Relaxed surfaces of FeMn3Ti4 (Im-3m)

Miller indices refer to the conventional cell with roughly a = 5.9 Å. A slab's termination, or an adsorbate's site, needn't be the most stable one. Unless it was free, the lattice is the bulk crystal's, which may come from another functional.

A (110) slab (3 Fe, 9 Mn and 12 Ti atoms, net moment 14.7 μB), relaxed in r2SCAN with the first 8 atoms held:
24
Lattice="5.2359 0 0 -1.7453 4.9365 0 0 0 25.3878" pbc="T T F"
Mn 0 0 11.625
Ti 2.618 0 11.625
Ti -0.873 2.468 11.625
Fe 1.745 2.468 11.625
Ti 0.873 1.234 13.763
Mn 3.491 1.234 13.763
Mn 0 3.702 13.763
Ti 2.618 3.702 13.763
Ti 2.618 0 7.182
Ti -0.873 2.468 7.182
Mn 1.745 2.468 7.38
Fe 0 0 7.498
Mn 3.489 1.235 9.379
Mn 0.002 3.701 9.379
Ti 0.871 1.231 9.489
Ti 2.62 3.705 9.489
Ti 2.618 0 15.878
Ti -0.873 2.468 15.878
Fe 0 0 15.962
Mn 1.745 2.468 15.994
Mn 3.475 1.245 18
Mn 0.015 3.691 18
Ti 0.86 1.216 18.165
Ti 2.631 3.721 18.165

A (100) slab (4 Fe, 12 Mn and 16 Ti atoms, net moment 19.1 μB), relaxed in r2SCAN with the first 16 atoms held:
32
Lattice="6.0459 0 0 0 6.0459 0 0 0 25.2804" pbc="T T F"
Mn 0 0 10.373
Mn 3.023 0 10.373
Mn 0 3.023 10.373
Fe 3.023 3.023 10.373
Ti 1.511 1.511 11.884
Ti 4.534 1.511 11.884
Ti 1.511 4.534 11.884
Ti 4.534 4.534 11.884
Fe 0 0 13.396
Mn 3.023 0 13.396
Mn 0 3.023 13.396
Mn 3.023 3.023 13.396
Ti 1.511 1.511 14.907
Ti 4.534 1.511 14.907
Ti 1.511 4.534 14.907
Ti 4.534 4.534 14.907
Mn 3.023 0 7.063
Mn 0 3.023 7.063
Mn 3.023 3.023 7.054
Fe 0 0 7.417
Ti 1.53 1.53 8.797
Ti 4.516 1.53 8.797
Ti 1.53 4.516 8.797
Ti 4.516 4.516 8.797
Fe 3.023 3.023 16.44
Mn 0 0 16.459
Mn 3.023 0 16.45
Mn 0 3.023 16.45
Ti 1.503 1.503 17.762
Ti 4.543 1.503 17.762
Ti 1.503 4.543 17.762
Ti 4.543 4.543 17.762

A (211) slab (5 Fe, 15 Mn and 20 Ti atoms, net moment 24.5 μB), relaxed in r2SCAN:
40
Lattice="5.2359 0 0 0 8.5502 0 0 0 27.0412" pbc="T T F"
Mn 2.859 6.594 7.398
Ti 2.789 1.877 7.512
Ti 0.736 0.01 8.503
Ti 0.76 4.247 8.522
Mn 3.296 4.238 8.614
Fe 3.344 0.037 8.794
Ti 4.38 6.431 9.666
Mn 1.764 2.146 9.751
Ti 4.409 2.144 9.773
Mn 1.766 6.402 9.823
Fe 0.018 4.292 10.971
Mn 0.006 8.536 11
Ti 2.608 0.051 11.08
Ti 2.624 4.246 11.085
Ti 0.867 2.159 12.294
Mn 3.504 2.155 12.282
Ti 0.86 6.414 12.293
Mn 3.493 6.422 12.269
Fe 1.745 0.008 13.521
Ti 4.363 0.049 13.521
Ti 4.363 4.246 13.521
Mn 1.745 4.304 13.521
Ti 2.623 2.159 14.747
Ti 2.631 6.414 14.749
Mn 5.222 2.155 14.759
Mn 5.234 6.422 14.773
Ti 0.882 0.051 15.961
Ti 0.867 4.246 15.956
Mn 3.485 8.536 16.041
Fe 3.473 4.292 16.07
Mn 1.724 6.402 17.218
Mn 1.726 2.146 17.29
Ti 4.317 2.144 17.268
Ti 4.346 6.431 17.375
Fe 0.147 0.037 18.247
Mn 0.195 4.238 18.427
Ti 2.755 0.01 18.538
Ti 2.731 4.247 18.519
Ti 0.702 1.877 19.53
Mn 0.632 6.594 19.643

A (310) slab (6 Fe, 18 Mn and 24 Ti atoms, net moment 29.6 μB), relaxed in r2SCAN with the first 16 atoms held:
48
Lattice="6.0459 0 0 -3.023 9.5594 0 0 0 25.2154" pbc="T T F"
Mn 0 1.912 11.174
Fe 3.023 1.912 11.174
Ti -1.511 6.692 11.174
Ti 1.511 6.692 11.174
Ti 1.511 0 12.13
Ti 4.534 0 12.13
Mn 0 4.78 12.13
Mn 3.023 4.78 12.13
Ti 1.511 2.868 13.086
Ti 4.534 2.868 13.086
Mn 0 7.648 13.086
Fe 3.023 7.648 13.086
Mn 0 0.956 14.042
Mn 3.023 0.956 14.042
Ti -1.511 5.736 14.042
Ti 1.511 5.736 14.042
Mn 3.023 0.234 7.096
Ti -1.5 5.052 7.44
Ti 1.5 5.052 7.44
Fe 0 0.132 7.464
Mn 0 2.863 8.084
Mn 3.023 2.933 8.124
Ti -1.506 7.717 8.263
Ti 1.506 7.717 8.263
Ti 1.522 0.944 9.241
Ti 4.524 0.944 9.241
Mn 3.023 5.756 9.238
Fe 0 5.758 9.253
Ti 1.517 3.825 10.174
Ti 4.529 3.825 10.174
Mn 0 8.589 10.221
Mn 3.023 8.608 10.192
Fe 0 3.816 14.994
Mn 3.023 3.819 14.983
Ti -1.511 8.567 14.987
Ti 1.511 8.567 14.987
Ti 1.513 1.923 15.977
Ti 4.533 1.923 15.977
Mn 0 6.663 15.969
Mn 3.023 6.667 15.988
Ti 1.502 4.685 16.921
Ti 4.544 4.685 16.921
Fe 0 9.503 16.872
Mn 3.023 9.507 16.972
Ti -1.477 7.467 17.718
Ti 1.477 7.467 17.718
Mn 3.023 2.519 18.112
Mn 0 2.589 18.096

A (100) slab (8 Fe, 24 Mn and 32 Ti atoms, net moment 39.4 μB), relaxed in r2SCAN:
64
Lattice="6.0459 0 0 0 12.0919 0 0 0 26.7919" pbc="T T F"
Mn 0 9.136 7.118
Mn 3.023 9.097 7.117
Mn 3.023 12.039 7.148
Fe 0 12.005 7.479
Ti 1.507 1.578 8.81
Ti 4.539 1.578 8.81
Ti 1.519 10.544 8.832
Ti 4.527 10.544 8.832
Ti 1.518 7.516 8.868
Ti 4.528 7.516 8.868
Ti 1.51 4.565 8.987
Ti 4.536 4.565 8.987
Mn 0 0.011 10.322
Mn 0 3.048 10.318
Fe 3.023 3.049 10.328
Mn 0 6.031 10.317
Mn 3.023 6.032 10.327
Fe 3.023 9.046 10.348
Mn 3.023 0.023 10.352
Mn 0 9.057 10.358
Ti 1.507 1.562 11.836
Ti 4.539 1.562 11.836
Ti 1.503 4.555 11.839
Ti 4.543 4.555 11.839
Ti 1.507 7.516 11.826
Ti 4.539 7.516 11.826
Ti 1.512 10.55 11.857
Ti 4.534 10.55 11.857
Fe 0 0.005 13.367
Mn 3.023 0.003 13.35
Mn 0 3.016 13.413
Mn 3.023 3.016 13.401
Mn 3.023 6.049 13.442
Fe 0 6.051 13.425
Mn 0 9.062 13.379
Mn 3.023 9.061 13.39
Ti 1.512 4.504 14.935
Ti 4.534 4.504 14.935
Ti 1.507 1.47 14.966
Ti 4.539 1.47 14.966
Ti 1.507 7.608 14.956
Ti 4.539 7.608 14.956
Ti 1.503 10.601 14.953
Ti 4.543 10.601 14.953
Mn 0 3.011 16.434
Fe 3.023 3 16.444
Mn 3.023 6.069 16.439
Mn 0 6.057 16.47
Mn 0 9.094 16.474
Fe 3.023 9.095 16.464
Mn 0 12.077 16.475
Mn 3.023 12.078 16.465
Ti 1.51 10.611 17.804
Ti 4.536 10.611 17.804
Ti 1.518 1.47 17.924
Ti 4.528 1.47 17.924
Ti 1.519 4.498 17.959
Ti 4.527 4.498 17.959
Ti 1.507 7.624 17.981
Ti 4.539 7.624 17.981
Fe 0 5.959 19.313
Mn 3.023 5.993 19.644
Mn 0 3.09 19.674
Mn 3.023 3.051 19.675
